Relaxed structures: Fm-3m ThN(111) on C2/m Lu2Si2O7(010)

8 cells of ThN(111) on 3 of Lu2Si2O7(010), with [10-1] along [101]; the film is strained by +4.1% and −3.9% in the plane and +0.0% along its normal. The learned potential PET-MAD placed the film on the substrate, for up to three pairs of terminations. DFT then relaxed up to 6 Å on each side of the interface, with the rest of the substrate held and the rest of the film rigid, and the same atoms of each slab alone.

The strained slab of Fm-3m ThN(111) alone (32 N and 32 Th atoms), relaxed in r2SCAN+rVV10:
64
Lattice="3.2907 6.5516 0 -10.8074 6.5516 0 0 0 23.04" pbc="T T F"
N -1.876 2.942 6.658
N -7.28 6.218 6.659
N -3.755 6.218 6.658
N -0.231 6.218 6.658
N -9.159 9.493 6.658
N -5.634 9.493 6.658
N -2.11 9.494 6.658
N -7.514 12.769 6.658
Th -3.635 4.117 7.357
Th -0.11 4.117 7.357
Th -9.039 7.393 7.357
Th -5.514 7.393 7.357
Th -1.99 7.393 7.357
Th 1.535 7.393 7.357
Th -7.393 10.668 7.357
Th -3.869 10.668 7.357
N -0.097 1.716 9.273
N -5.5 4.992 9.273
N -1.976 4.992 9.273
N 1.549 4.992 9.273
N -7.379 8.268 9.273
N -3.855 8.268 9.273
N -0.33 8.268 9.273
N -5.734 11.544 9.273
Th -1.87 2.875 10.556
Th -7.274 6.151 10.556
Th -3.749 6.151 10.556
Th -0.224 6.151 10.556
Th -9.153 9.426 10.556
Th -5.628 9.426 10.556
Th -2.104 9.426 10.556
Th -7.507 12.702 10.556
N -3.665 3.965 12.037
N -0.14 3.965 12.037
N -9.069 7.24 12.037
N -5.544 7.24 12.037
N -2.02 7.24 12.037
N 1.505 7.24 12.037
N -7.423 10.516 12.037
N -3.899 10.516 12.037
Th -0.053 1.803 13.523
Th -5.457 5.079 13.523
Th -1.932 5.079 13.523
Th 1.592 5.079 13.523
Th -7.336 8.354 13.523
Th -3.811 8.354 13.523
Th -0.287 8.354 13.523
Th -5.691 11.63 13.523
N -1.839 2.921 15.004
N -7.242 6.197 15.004
N -3.718 6.197 15.004
N -0.193 6.197 15.004
N -9.121 9.472 15.004
N -5.597 9.472 15.004
N -2.072 9.472 15.004
N -7.476 12.748 15.004
Th -3.644 3.966 16.364
Th -0.12 3.966 16.364
Th -9.048 7.242 16.364
Th -5.523 7.242 16.364
Th -1.999 7.242 16.364
Th 1.526 7.242 16.364
Th -7.402 10.518 16.364
Th -3.878 10.518 16.364

The interface (30 Lu, 32 N, 105 O, 30 Si and 32 Th atoms), relaxed in r2SCAN+rVV10:
229
Lattice="3.2907 6.5516 0 -10.8074 6.5516 0 0 0 46.08" pbc="T T F"
O 0.819 1.763 6.592
Lu -0.708 3.27 6.587
O -6.919 4.79 6.591
O -2.22 4.79 6.591
O -5.289 8.315 6.592
O -0.59 8.315 6.592
Lu -6.816 9.822 6.587
Lu -2.116 9.822 6.587
O -8.328 11.341 6.591
Si -7.71 5.116 7.951
Si -3.011 5.116 7.951
Si 1.688 5.116 7.951
O -8.457 6.55 7.976
O -3.758 6.55 7.976
O 0.942 6.55 7.976
Si -9.203 7.983 7.953
Si -4.504 7.983 7.953
Si 0.195 7.983 7.953
O -1.823 2.465 8.118
O -4.284 4.083 8.113
O 0.416 4.083 8.113
O -7.931 9.016 8.118
O -3.231 9.016 8.118
O -5.692 10.635 8.113
O 0.686 1.53 9.32
O -6.794 5.016 9.32
O -2.095 5.016 9.32
O -5.421 8.082 9.32
O -0.722 8.082 9.32
O -8.203 11.568 9.32
Lu -5.401 3.276 9.801
Lu -0.701 3.276 9.801
Lu -6.809 9.828 9.801
Lu -6.11 6.551 10.708
Lu -1.411 6.551 10.708
Lu 3.289 6.551 10.708
O -1.407 1.713 11.126
O -4.701 4.839 11.126
O -0.002 4.839 11.126
O -7.516 8.264 11.126
O -2.816 8.264 11.126
O -6.11 11.391 11.126
Si -2.326 1.823 12.46
O -3.054 3.276 12.46
O 1.645 3.276 12.46
Si -3.782 4.728 12.46
Si 0.917 4.728 12.46
O -7.274 5.811 12.46
O -2.574 5.811 12.46
O 2.125 5.811 12.46
O -9.642 7.293 12.46
O -4.942 7.293 12.46
O -0.243 7.293 12.46
Si -8.434 8.375 12.46
Si -3.735 8.375 12.46
O -4.463 9.827 12.46
Si -5.191 11.28 12.46
O -1.399 1.722 13.799
O -4.709 4.83 13.799
O -0.01 4.83 13.799
O -7.507 8.273 13.799
O -2.808 8.273 13.799
O -6.118 11.382 13.799
Lu 0 0 14.144
Lu -6.108 6.552 14.144
Lu -1.409 6.552 14.144
Lu -5.404 3.276 15.144
Lu -0.704 3.276 15.144
Lu -6.812 9.827 15.144
O 0.695 1.554 15.489
O -6.803 4.997 15.489
O -2.103 4.997 15.489
O -5.413 8.106 15.489
O -0.714 8.106 15.489
O -8.211 11.549 15.489
O -1.87 2.535 16.828
O -4.238 4.017 16.828
O 0.461 4.017 16.828
Si -7.73 5.099 16.828
Si -3.031 5.099 16.828
Si 1.669 5.099 16.828
O -8.458 6.552 16.828
O -3.758 6.552 16.828
O 0.941 6.552 16.828
Si -9.185 8.004 16.828
Si -4.486 8.004 16.828
Si 0.213 8.004 16.828
O -7.978 9.086 16.828
O -3.279 9.086 16.828
O -5.647 10.568 16.828
O 0.695 1.554 18.167
O -6.803 4.997 18.167
O -2.103 4.997 18.167
O -5.413 8.106 18.167
O -0.714 8.106 18.167
O -8.211 11.549 18.167
Lu -5.404 3.276 18.512
Lu -0.704 3.276 18.512
Lu -6.812 9.827 18.512
Lu 0 0 19.512
Lu -6.108 6.552 19.512
Lu -1.409 6.552 19.512
O -1.399 1.722 19.856
O -4.709 4.83 19.856
O -0.01 4.83 19.856
O -7.507 8.273 19.856
O -2.808 8.273 19.856
O -6.118 11.382 19.856
Si -2.326 1.823 21.195
O -3.054 3.276 21.195
O 1.645 3.276 21.195
Si -3.782 4.728 21.195
Si 0.917 4.728 21.195
O -7.274 5.811 21.195
O -2.574 5.811 21.195
O 2.125 5.811 21.195
O -9.642 7.293 21.195
O -4.942 7.293 21.195
O -0.243 7.293 21.195
Si -8.434 8.375 21.195
Si -3.735 8.375 21.195
O -4.463 9.827 21.195
Si -5.191 11.28 21.195
O -1.392 1.734 22.532
O -4.709 4.838 22.524
O -0.01 4.822 22.534
O -2.803 8.246 22.52
O -7.511 8.257 22.523
O -6.122 11.412 22.518
Lu -0.007 0.015 22.91
Lu -1.402 6.538 22.911
Lu -6.106 6.551 22.896
Lu -6.815 9.841 23.794
Lu -2.119 9.813 23.812
Lu -0.693 3.274 23.894
O -6.725 5.044 24.313
O -0.735 8.048 24.311
O -5.481 8.09 24.272
O -8.152 11.601 24.324
O 0.606 1.52 24.368
O -2.004 5.016 24.364
O -4.255 4.037 25.425
O -7.965 9.049 25.42
O -3.303 9.046 25.449
O -5.612 10.596 25.419
O -3.771 6.54 25.504
O -1.885 2.504 25.569
O 0.497 4.084 25.558
Si -7.707 5.128 25.619
Si -3.048 5.106 25.62
O -8.461 6.555 25.619
Si -4.513 7.967 25.584
Si 1.748 5.14 25.694
O 0.992 6.568 25.711
Si -9.185 7.997 25.65
Si 0.176 7.965 25.682
O -6.928 4.867 27.03
O -5.331 8.153 26.985
O -0.716 8.187 27.022
Lu -6.768 9.792 26.957
Lu -2.116 9.813 26.994
O -8.174 11.434 27.045
Lu -0.707 3.323 27.097
O -2.404 4.844 27.102
O -9.872 8.317 27.101
Th -7.067 4.885 29.515
Th -3.321 4.976 29.464
Th -5.3 8.061 29.497
Th -9.031 8.183 29.508
Th -7.409 11.474 29.654
Th -1.745 8.118 29.798
Th -1.71 1.639 30.018
Th 0.016 4.836 30.132
N -8.881 5.84 31.096
N -5.324 5.865 31.07
N -7.21 9.112 31.112
N -3.673 9.15 31.069
N 0.166 2.479 31.216
N -3.544 2.743 31.2
N -1.923 5.861 31.234
N 1.81 5.879 31.252
Th -7.114 6.976 32.54
Th -5.276 3.769 32.59
Th -3.623 7.006 32.596
Th -5.475 10.237 32.556
Th 0.204 0.405 32.654
Th -1.753 3.731 32.708
Th -0.093 7.008 32.724
Th -8.949 10.214 32.662
N -1.612 1.53 34.227
N -7.045 4.803 34.16
N -3.53 4.828 34.166
N 0.03 4.775 34.227
N -8.898 8.075 34.177
N -5.403 8.073 34.165
N -1.889 8.107 34.195
N -7.258 11.357 34.186
Th -3.423 2.626 35.64
Th 0.101 2.626 35.64
Th -8.827 5.902 35.64
Th -5.303 5.902 35.64
Th -1.778 5.902 35.64
Th 1.747 5.902 35.64
Th -7.182 9.178 35.64
Th -3.657 9.178 35.64
N 0.197 0.501 36.877
N -5.207 3.777 36.877
N -1.682 3.777 36.877
N 1.842 3.777 36.877
N -7.086 7.053 36.877
N -3.561 7.053 36.877
N -0.037 7.053 36.877
N -5.441 10.328 36.877
Th -1.665 1.355 38.773
Th -7.069 4.631 38.773
Th -3.544 4.631 38.773
Th -0.02 4.631 38.773
Th -8.948 7.906 38.773
Th -5.423 7.906 38.773
Th -1.899 7.906 38.773
Th -7.303 11.182 38.773
N -3.432 2.526 39.523
N 0.093 2.526 39.523
N -8.835 5.802 39.523
N -5.311 5.802 39.523
N -1.786 5.802 39.523
N 1.738 5.802 39.523
N -7.19 9.078 39.523
N -3.665 9.078 39.523

The strained slab of Fm-3m ThN(111) alone (32 N and 32 Th atoms), relaxed in r2SCAN+rVV10:
64
Lattice="3.2907 6.5516 0 -10.8074 6.5516 0 0 0 23.04" pbc="T T F"
Th -1.617 1.599 6.601
Th -7.021 4.875 6.601
Th -3.497 4.875 6.603
Th 0.028 4.875 6.601
Th -8.901 8.151 6.602
Th -5.375 8.151 6.601
Th -1.852 8.151 6.603
Th -7.256 11.427 6.603
N -3.443 2.582 8
N 0.08 2.585 8.001
N -8.847 5.861 7.999
N -5.324 5.862 8
N -1.797 5.861 7.999
N 1.724 5.861 8
N -7.201 9.134 7.999
N -3.679 9.135 8
Th 0.17 0.43 9.485
Th -5.233 3.706 9.485
Th -1.709 3.706 9.485
Th 1.816 3.706 9.485
Th -7.113 6.981 9.486
Th -3.588 6.981 9.486
Th -0.063 6.981 9.486
Th -5.467 10.258 9.485
N -1.619 1.524 11.028
N -7.023 4.8 11.028
N -3.499 4.8 11.028
N 0.026 4.8 11.028
N -8.903 8.076 11.028
N -5.378 8.076 11.028
N -1.854 8.076 11.028
N -7.257 11.352 11.028
Th -3.415 2.623 12.484
Th 0.11 2.623 12.484
Th -8.819 5.899 12.484
Th -5.294 5.899 12.484
Th -1.769 5.899 12.484
Th 1.755 5.899 12.484
Th -7.173 9.174 12.484
Th -3.649 9.174 12.484
N 0.206 0.497 13.721
N -5.198 3.773 13.721
N -1.674 3.773 13.721
N 1.851 3.773 13.721
N -7.077 7.049 13.721
N -3.553 7.049 13.721
N -0.028 7.049 13.721
N -5.432 10.325 13.721
Th -1.657 1.351 15.616
Th -7.06 4.627 15.616
Th -3.536 4.627 15.616
Th -0.011 4.627 15.616
Th -8.939 7.903 15.616
Th -5.415 7.903 15.616
Th -1.89 7.903 15.616
Th -7.294 11.179 15.616
N -3.423 2.522 16.366
N 0.101 2.523 16.366
N -8.827 5.798 16.366
N -5.302 5.798 16.366
N -1.778 5.798 16.366
N 1.747 5.798 16.366
N -7.181 9.074 16.366
N -3.657 9.074 16.366
